Relaxed crystal structures

GdBe2B4O8(BO3) (Pna21), relaxed in r2SCAN:
{"group": "Pna2_1", "cell": {"a": 25.759, "b": 4.342, "c": 6.7}, "sites": [["Gd", "4a", 0.0805, 0.139, 0], ["Be", "4a", 0.2075, 0.3353, 0.1379], ["Be", "4a", 0.2097, 0.8321, 0.9148], ["B", "4a", 0.0035, 0.4578, 0.411], ["B", "4a", 0.0577, 0.9686, 0.4299], ["B", "4a", 0.1302, 0.8509, 0.6585], ["B", "4a", 0.1315, 0.6247, 0.329], ["B", "4a", 0.2485, 0.8207, 0.2785], ["O", "4a", 0.0109, 0.7733, 0.4422], ["O", "4a", 0.0439, 0.272, 0.3502], ["O", "4a", 0.0456, 0.6355, 0.9433], ["O", "4a", 0.0838, 0.0019, 0.6221], ["O", "4a", 0.0934, 0.8384, 0.2821], ["O", "4a", 0.1474, 0.4211, 0.1902], ["O", "4a", 0.1513, 0.6472, 0.5219], ["O", "4a", 0.1512, 0.9095, 0.8398], ["O", "4a", 0.2173, 0.9701, 0.1428], ["O", "4a", 0.2209, 0.4709, 0.9132], ["O", "4a", 0.2483, 0.5064, 0.2792]]}

B2O3 (I213), relaxed in r2SCAN:
{"group": "I2_13", "cell": {"a": 6.774}, "sites": [["B", "8a", 0.1598, 0.1598, 0.1598], ["O", "12b", 0.2426, 0, 0.25]]}

B2O3 (I-42d), relaxed in r2SCAN:
{"group": "I-42d", "cell": {"a": 16.21, "c": 24.135}, "sites": [["B", "16e", 0.1565, 0.2049, 0.0841], ["B", "16e", 0.1625, 0.0913, 0.0221], ["B", "16e", 0.0458, 0.1807, 0.0214], ["O", "16e", 0.0859, 0.1119, 1.0016], ["O", "16e", 0.1979, 0.1379, 0.0632], ["O", "16e", 0.0812, 0.2274, 0.0624], ["O", "16e", 0.2052, 0.027, 0.0006], ["O", "8d", 0.1919, 0.25, 0.125]]}

B2O3 (I4122), relaxed in r2SCAN:
{"group": "I4_122", "cell": {"a": 18.762, "c": 27.928}, "sites": [["B", "16g", 1.0319, 0.1887, 0.1039], ["B", "16g", 0.0213, 0.0629, 0.0969], ["B", "16g", 0.0894, 0.1282, 0.0399], ["O", "16g", 0.0621, 0.0644, 0.056], ["O", "16g", 1.0044, 0.1251, 0.12], ["O", "16g", 0.0769, 0.1898, 0.065], ["O", "8c", 0, 0, 0.1159], ["O", "8d", 0.1306, 0.1306, 0], ["O", "8f", 1.0121, 0.25, 0.125]]}

B2O3 (C2), relaxed in r2SCAN:
{"group": "C2", "cell": {"a": 23.143, "b": 26.65, "c": 18.348, "beta": 133.54}, "sites": [["B", "4c", 0.0878, 0.0766, 0.2938], ["B", "4c", 0.1208, 0.018, 0.2297], ["B", "4c", -0.0142, 0.027, 0.1507], ["B", "4c", 0.2373, 0.9303, 0.1263], ["B", "4c", 0.1784, 0.9799, 0.1685], ["B", "4c", 0.1366, 0.9896, 1.0089], ["B", "4c", 0.0673, 0.1392, 0.3727], ["B", "4c", -0.0062, 0.2125, 0.3395], ["B", "4c", 0.0135, 0.1483, 0.4451], ["B", "4c", 0.8502, 0.3693, 0.2304], ["B", "4c", 0.9368, 0.2988, 0.3023], ["B", "4c", 0.9574, 0.3633, 0.4079], ["O", "4c", 0.0418, 1.0046, 0.1551], ["O", "4c", 0.1439, 0.0537, 0.2993], ["O", "4c", 0.0086, 0.0632, 0.2194], ["O", "4c", 0.1302, 0.0028, 0.0757], ["O", "4c", 0.2305, 0.9428, 0.1928], ["O", "4c", 0.1912, 0.9543, 1.035], ["O", "4c", 0.9823, 0.1943, 0.3989], ["O", "4c", 0.0373, 0.1853, 0.3276], ["O", "4c", 0.0564, 0.121, 0.4325], ["O", "4c", 0.9793, 0.3179, 0.3971], ["O", "4c", 0.8718, 0.324, 0.2194], ["O", "4c", 0.8937, 0.3894, 0.3246], ["O", "4c", 0.1772, -0.0053, 0.2379], ["O", "4c", 0.9086, 0.0125, 0.0819], ["O", "4c", 0.9601, 0.2561, 0.2885], ["O", "2b", 0, 0.1282, 0.5], ["O", "2b", 0, 0.3839, 0.5], ["O", "4c", 0.1104, 0.1123, 0.361], ["O", "4c", 0.2867, 0.8935, 0.1459]]}

B2O3 (I213), relaxed in HSE06:
{"group": "I2_13", "cell": {"a": 13.811}, "sites": [["B", "24c", 0.1931, 0.077, 0.2033], ["O", "24c", 0.1224, 0.2387, 0.1121], ["O", "12b", 0.2313, 0, 0.25]]}
